Relaxed structures: I-42m Zr3GeO8(001) on Pnma Sr3SiO(010)

2 cells of Zr3GeO8(001) on 1 of Sr3SiO(010), with [110] along [100]; the film is strained by +0.5% and +0.3% in the plane and −0.1% along its normal. The learned potential PET-MAD placed the film on the substrate, for up to three pairs of terminations. DFT then relaxed up to 6 Å on each side of the interface, with the rest of the substrate held and the rest of the film rigid, and the same atoms of each slab alone.

The interface (8 Ge, 74 O, 10 Si, 30 Sr and 24 Zr atoms), relaxed in r2SCAN+rVV10:
146
Lattice="7.1072 0 0 0 7.1204 0 0 0 60.48" pbc="T T F"
O 3.628 3.911 6.966
Sr 5.492 5.003 7.166
Sr 2.027 5.37 7.218
Sr 3.47 2.804 9.007
Sr 7.014 0.597 9.278
Si 0.224 3.663 9.343
Si 3.832 6.901 9.31
Sr 5.518 5.107 11.435
Sr 1.991 5.497 11.422
O 0.019 0.048 11.75
O 3.568 3.507 11.817
Sr 5.12 1.578 12.094
Sr 1.601 1.992 12.099
Si 3.437 0.025 14.294
Si 6.99 3.535 14.294
Sr 3.598 3.958 14.294
Sr 0.044 6.723 14.294
Sr 5.154 1.602 16.518
Sr 1.6 1.958 16.518
O 0 0 16.808
O 3.554 3.56 16.808
Sr 5.507 5.162 17.098
Sr 1.954 5.519 17.098
Sr 7.063 0.398 19.322
Sr 3.509 3.163 19.322
Si 0.117 3.585 19.322
Si 3.671 7.096 19.322
Sr 5.507 5.162 21.546
Sr 1.954 5.519 21.546
O 0 0 21.836
O 3.554 3.56 21.836
Sr 5.154 1.602 22.126
Sr 1.6 1.958 22.126
Si 3.437 0.025 24.35
Si 6.99 3.535 24.35
Sr 3.598 3.958 24.35
Sr 0.044 6.723 24.35
Sr 1.676 1.822 26.685
O 7.088 7.098 26.655
Sr 5.338 1.74 26.867
O 3.494 3.581 26.891
Sr 5.355 5.343 27.137
Sr 1.778 5.479 27.192
Si 0.013 3.595 29.125
Si 3.725 0.025 29.204
Sr 3.174 3.097 29.601
Sr 5.532 5.384 31.311
Sr 5.87 1.824 31.445
Sr 1.901 5.736 31.445
O 3.849 3.807 31.856
O 6.989 6.973 32.325
O 5.991 3.647 33.123
O 1.764 3.923 33.158
O 2.26 0.088 33.261
Ge 3.998 0.239 33.738
Zr 3.805 3.734 33.963
Ge 0.329 3.734 34.115
Zr 0.472 0.132 34.209
O 4.03 5.689 34.684
O 3.763 1.755 34.846
O 0.394 2.142 34.9
O 0.262 5.274 35.008
O 5.957 0.184 35.666
O 5.315 3.676 35.701
O 2.43 3.761 35.708
O 1.799 0.115 35.844
Zr 2.152 1.957 36.62
Zr 5.625 5.488 36.578
Zr 5.641 1.932 36.67
Zr 2.053 5.46 36.743
O 3.869 1.503 37.591
O 0.341 2.276 37.569
O 0.264 5.061 37.613
O 3.88 5.831 37.563
O 5.91 0.12 38.322
O 5.37 3.617 38.342
O 2.352 3.677 38.33
O 1.841 0.048 38.39
Ge 0.305 0.089 39.267
Zr 3.86 0.089 39.265
Zr 0.306 3.65 39.265
Ge 3.859 3.649 39.267
O 0.315 1.599 40.205
O 3.843 2.14 40.206
O 3.869 5.16 40.205
O 0.29 5.7 40.206
O 2.471 0.087 40.928
O 5.242 0.092 40.927
O 6.025 3.647 40.928
O 1.688 3.652 40.927
Zr 2.083 1.869 41.874
Zr 5.636 1.869 41.875
Zr 2.082 5.429 41.875
Zr 5.636 5.429 41.874
O 0.304 1.476 42.823
O 3.861 2.26 42.825
O 3.857 5.036 42.823
O 0.307 5.82 42.825
O 2.35 0.099 43.546
O 5.367 0.076 43.547
O 1.814 3.636 43.547
O 5.904 3.659 43.546
Zr 0.306 0.089 44.485
Ge 3.859 0.089 44.487
Ge 0.305 3.649 44.487
Zr 3.86 3.65 44.485
O 3.869 1.599 45.426
O 0.29 2.14 45.427
O 0.315 5.16 45.426
O 3.843 5.7 45.427
O 1.688 0.092 46.148
O 6.025 0.087 46.149
O 2.471 3.647 46.149
O 5.242 3.652 46.148
Zr 2.082 1.869 47.096
Zr 5.636 1.869 47.095
Zr 2.083 5.429 47.095
Zr 5.636 5.429 47.096
O 3.857 1.476 48.044
O 0.307 2.26 48.046
O 0.304 5.036 48.044
O 3.861 5.82 48.046
O 1.831 0.085 48.785
O 5.888 0.09 48.785
O 5.385 3.645 48.785
O 2.334 3.65 48.785
Ge 0.306 0.091 49.699
Zr 3.86 0.09 49.721
Zr 0.306 3.65 49.721
Ge 3.859 3.651 49.699
O 0.307 1.616 50.605
O 3.855 2.125 50.606
O 3.86 5.176 50.605
O 0.301 5.685 50.606
O 2.436 0.087 51.433
O 5.275 0.089 51.431
O 1.722 3.65 51.431
O 5.989 3.647 51.433
Zr 2.078 1.868 52.313
Zr 5.629 1.869 52.317
Zr 2.075 5.429 52.317
Zr 5.631 5.428 52.313
O 0.301 1.747 53.268
O 3.853 1.986 53.271
O 3.855 5.308 53.268
O 0.3 5.546 53.271

The strained slab of I-42m Zr3GeO8(001) alone (8 Ge, 64 O and 24 Zr atoms), relaxed in r2SCAN+rVV10:
96
Lattice="7.1072 0 0 0 7.1204 0 0 0 33.6" pbc="T T F"
O 1.867 0.04 6.753
O 5.172 0.042 6.758
O 1.619 3.602 6.758
O 5.42 3.6 6.754
Ge 3.522 0.041 7.443
Ge 7.076 3.601 7.443
Zr 7.086 0.041 7.683
Zr 3.533 3.602 7.683
O 3.496 1.573 8.402
O 7.054 2.07 8.404
O 7.05 5.133 8.402
O 3.501 5.63 8.404
O 5.745 0.042 9.346
O 2.191 3.602 9.346
O 1.361 0.039 9.368
O 4.914 3.599 9.368
Zr 1.93 1.797 10.228
Zr 5.482 1.845 10.235
Zr 1.927 5.404 10.235
Zr 5.482 5.358 10.228
O 3.696 1.422 11.151
O 0.148 2.206 11.153
O 0.142 4.982 11.151
O 3.701 5.766 11.153
O 1.677 0.024 11.934
O 5.745 0.039 11.933
O 2.191 3.6 11.933
O 5.23 3.583 11.934
Ge 0.156 0.032 12.848
Zr 3.711 0.033 12.846
Zr 0.157 3.593 12.846
Ge 3.71 3.592 12.848
O 0.166 1.542 13.786
O 3.694 2.083 13.787
O 3.719 5.103 13.786
O 0.141 5.643 13.787
O 2.322 0.03 14.509
O 5.093 0.035 14.508
O 1.539 3.595 14.508
O 5.876 3.59 14.509
Zr 1.934 1.812 15.455
Zr 5.487 1.812 15.456
Zr 1.933 5.372 15.456
Zr 5.487 5.372 15.455
O 0.154 1.419 16.404
O 3.712 2.203 16.406
O 3.708 4.979 16.404
O 0.158 5.763 16.406
O 2.201 0.042 17.127
O 5.218 0.019 17.128
O 1.664 3.579 17.128
O 5.755 3.602 17.127
Zr 0.157 0.033 18.066
Ge 3.71 0.032 18.068
Ge 0.156 3.592 18.068
Zr 3.711 3.593 18.066
O 3.719 1.542 19.007
O 0.141 2.083 19.008
O 0.166 5.103 19.007
O 3.694 5.643 19.008
O 1.539 0.035 19.729
O 5.876 0.03 19.73
O 2.322 3.59 19.73
O 5.093 3.595 19.729
Zr 1.933 1.812 20.677
Zr 5.487 1.812 20.676
Zr 1.934 5.372 20.676
Zr 5.487 5.372 20.677
O 3.708 1.419 21.625
O 0.158 2.203 21.627
O 0.154 4.979 21.625
O 3.712 5.763 21.627
O 1.682 0.028 22.366
O 5.739 0.033 22.366
O 2.185 3.593 22.366
O 5.236 3.588 22.366
Ge 0.157 0.034 23.28
Zr 3.711 0.033 23.302
Zr 0.157 3.593 23.302
Ge 3.71 3.594 23.28
O 0.158 1.559 24.186
O 3.706 2.068 24.187
O 3.711 5.119 24.186
O 0.152 5.628 24.187
O 2.287 0.03 25.014
O 5.126 0.032 25.012
O 1.573 3.592 25.012
O 5.84 3.59 25.014
Zr 1.928 1.811 25.894
Zr 5.48 1.812 25.898
Zr 1.926 5.372 25.898
Zr 5.482 5.371 25.894
O 0.152 1.69 26.849
O 3.705 5.251 26.849
O 3.704 1.929 26.852
O 0.151 5.489 26.852

The interface (8 Ge, 74 O, 10 Si, 30 Sr and 24 Zr atoms), relaxed in r2SCAN+rVV10:
146
Lattice="7.1072 0 0 0 7.1204 0 0 0 60.48" pbc="T T F"
O 3.628 3.911 6.952
Sr 5.492 5.003 7.152
Sr 2.027 5.37 7.205
Sr 3.47 2.804 8.993
Sr 7.014 0.597 9.264
Si 0.224 3.663 9.329
Si 3.832 6.901 9.296
Sr 5.518 5.107 11.421
Sr 1.991 5.497 11.408
O 0.019 0.048 11.736
O 3.568 3.507 11.803
Sr 5.12 1.578 12.08
Sr 1.601 1.992 12.085
Si 3.437 0.025 14.28
Si 6.99 3.535 14.28
Sr 3.598 3.958 14.28
Sr 0.044 6.723 14.28
Sr 5.154 1.602 16.504
Sr 1.6 1.958 16.504
O 0 0 16.794
O 3.554 3.56 16.794
Sr 5.507 5.162 17.084
Sr 1.954 5.519 17.084
Sr 7.063 0.398 19.308
Sr 3.509 3.163 19.308
Si 0.117 3.585 19.308
Si 3.671 7.096 19.308
Sr 5.507 5.162 21.532
Sr 1.954 5.519 21.532
O 0 0 21.822
O 3.554 3.56 21.822
Sr 5.154 1.602 22.112
Sr 1.6 1.958 22.112
Si 3.437 0.025 24.337
Si 6.99 3.535 24.337
Sr 3.598 3.958 24.337
Sr 0.044 6.723 24.337
Sr 5.151 1.586 26.506
Sr 1.62 1.97 26.498
O 3.577 3.481 26.84
O 0.023 0.054 26.904
Sr 5.509 5.111 27.192
Sr 1.977 5.461 27.214
Sr 7.06 0.622 29.338
Si 0.249 3.706 29.292
Si 3.814 6.834 29.354
Sr 3.486 2.725 29.602
Sr 5.444 5.044 31.419
Sr 2.061 5.338 31.481
O 3.674 3.39 31.967
O 0.094 2.344 33.229
O 0.099 5.779 33.19
O 3.815 5.464 33.368
O 2.623 1.333 33.563
Zr 3.518 3.258 33.914
Zr 0.376 0.599 34.159
Zr 0.031 3.993 34.34
Zr 3.684 7.029 34.512
O 5.597 0.545 35.022
O 5.287 3.318 35.008
O 1.941 4.038 34.993
O 1.787 6.769 35.322
O 0.428 1.96 35.932
O 3.455 1.769 36.023
O 6.933 5.237 36.061
O 3.911 5.603 36.117
Zr 5.449 1.896 36.823
Ge 1.923 1.847 36.92
Zr 1.889 5.414 36.894
Ge 5.437 5.427 36.967
O 1.941 3.39 37.785
O 5.38 3.88 37.819
O 5.53 6.986 37.799
O 1.865 0.341 37.855
O 6.86 1.892 38.529
O 4.068 1.854 38.557
O 0.491 5.415 38.569
O 3.285 5.435 38.587
Zr 0.114 0.09 39.502
Zr 3.667 0.09 39.503
Zr 0.113 3.65 39.503
Zr 3.668 3.65 39.502
O 1.892 0.481 40.454
O 1.888 3.257 40.452
O 5.446 4.042 40.454
O 5.442 6.818 40.452
O 3.935 1.881 41.175
O 6.952 1.858 41.175
O 0.382 5.441 41.175
O 3.398 5.418 41.175
Zr 1.891 1.871 42.114
Ge 5.444 1.871 42.116
Ge 1.89 5.431 42.116
Zr 5.445 5.431 42.114
O 5.428 0.361 43.056
O 5.453 3.381 43.054
O 1.875 3.921 43.056
O 1.9 6.941 43.054
O 0.503 1.869 43.777
O 3.273 1.873 43.776
O 4.056 5.429 43.777
O 6.827 5.433 43.776
Zr 0.113 0.09 44.724
Zr 3.668 0.09 44.723
Zr 3.667 3.65 44.724
Zr 0.114 3.65 44.723
O 5.446 0.481 45.674
O 5.442 3.257 45.672
O 1.892 4.042 45.674
O 1.888 6.818 45.672
O 0.382 1.881 46.395
O 3.398 1.858 46.396
O 3.935 5.441 46.395
O 6.952 5.418 46.396
Ge 1.89 1.871 47.337
Zr 5.445 1.871 47.334
Zr 1.891 5.431 47.334
Ge 5.444 5.431 47.337
O 1.875 0.361 48.276
O 1.9 3.381 48.275
O 5.428 3.921 48.276
O 5.453 6.941 48.275
O 4.067 1.867 49.031
O 6.817 1.875 49.032
O 0.513 5.427 49.031
O 3.263 5.436 49.032
Zr 0.114 0.091 49.953
Zr 3.666 0.091 49.962
Zr 0.112 3.651 49.962
Zr 3.668 3.651 49.953
O 1.888 0.503 50.845
O 1.891 3.242 50.843
O 5.442 4.064 50.845
O 5.445 6.802 50.843
O 3.911 1.871 51.777
O 6.977 1.875 51.778
O 0.358 5.431 51.777
O 3.424 5.435 51.778
Zr 1.891 1.874 52.505
Zr 5.444 5.434 52.505
Ge 5.444 1.874 52.739
Ge 1.89 5.434 52.739
O 5.444 0.221 53.437
O 5.443 3.525 53.438
O 1.89 3.781 53.437
O 1.89 7.085 53.438

The strained slab of I-42m Zr3GeO8(001) alone (8 Ge, 64 O and 24 Zr atoms), relaxed in r2SCAN+rVV10:
96
Lattice="7.1072 0 0 0 7.1204 0 0 0 33.6" pbc="T T F"
O 3.512 1.564 6.753
O 0.304 2.188 6.753
O 3.858 5.125 6.754
O 7.066 5.748 6.754
Zr 0.205 0.419 7.681
Zr 3.612 3.333 7.681
Zr 0.058 3.979 7.682
Zr 3.758 6.893 7.682
O 5.487 0.469 8.555
O 5.436 3.284 8.555
O 1.884 4.029 8.555
O 1.933 6.844 8.555
O 0.391 1.816 9.444
O 3.425 1.936 9.443
O 6.979 5.374 9.444
O 3.945 5.499 9.444
Zr 5.463 1.876 10.287
Zr 1.909 5.436 10.288
Ge 1.909 1.876 10.354
Ge 5.462 5.437 10.354
O 1.924 0.34 11.239
O 1.892 3.413 11.238
O 5.441 3.9 11.239
O 5.482 6.973 11.238
O 4.068 1.87 11.98
O 6.857 1.88 11.982
O 0.515 5.438 11.98
O 3.304 5.433 11.982
Zr 0.138 0.095 12.922
Zr 3.691 0.095 12.923
Zr 0.137 3.655 12.923
Zr 3.692 3.656 12.922
O 1.916 0.487 13.873
O 1.912 3.263 13.871
O 5.47 4.047 13.873
O 5.466 6.823 13.871
O 3.959 1.886 14.594
O 6.976 1.863 14.595
O 0.406 5.446 14.594
O 3.422 5.423 14.595
Zr 1.915 1.876 15.533
Ge 5.468 1.876 15.535
Ge 1.914 5.436 15.535
Zr 5.469 5.436 15.533
O 5.452 0.367 16.475
O 5.477 3.386 16.474
O 1.898 3.927 16.475
O 1.924 6.946 16.474
O 0.527 1.874 17.197
O 3.297 1.878 17.196
O 4.08 5.434 17.197
O 6.85 5.439 17.196
Zr 0.137 0.095 18.143
Zr 3.692 0.095 18.142
Zr 0.138 3.656 18.142
Zr 3.691 3.655 18.143
O 5.47 0.487 19.094
O 5.466 3.263 19.092
O 1.916 4.047 19.094
O 1.912 6.823 19.092
O 0.406 1.886 19.815
O 3.422 1.863 19.815
O 3.959 5.446 19.815
O 6.976 5.423 19.815
Ge 1.914 1.876 20.756
Zr 5.469 1.876 20.754
Zr 1.915 5.436 20.754
Ge 5.468 5.436 20.756
O 1.898 0.367 21.696
O 1.924 3.386 21.694
O 5.452 3.927 21.696
O 5.477 6.946 21.694
O 4.091 1.872 22.451
O 6.84 1.881 22.451
O 0.537 5.432 22.451
O 3.287 5.441 22.451
Zr 0.138 0.096 23.372
Zr 3.69 0.096 23.381
Zr 0.136 3.657 23.381
Zr 3.692 3.656 23.372
O 1.912 0.509 24.264
O 1.915 3.247 24.262
O 5.466 4.069 24.264
O 5.468 6.807 24.262
O 3.935 1.877 25.197
O 7.001 1.88 25.197
O 0.382 5.437 25.197
O 3.448 5.44 25.197
Zr 1.915 1.879 25.924
Zr 5.468 5.439 25.924
Ge 5.468 1.879 26.159
Ge 1.914 5.439 26.159
O 5.468 0.226 26.857
O 5.467 3.53 26.857
O 1.914 3.786 26.857
O 1.914 7.091 26.857
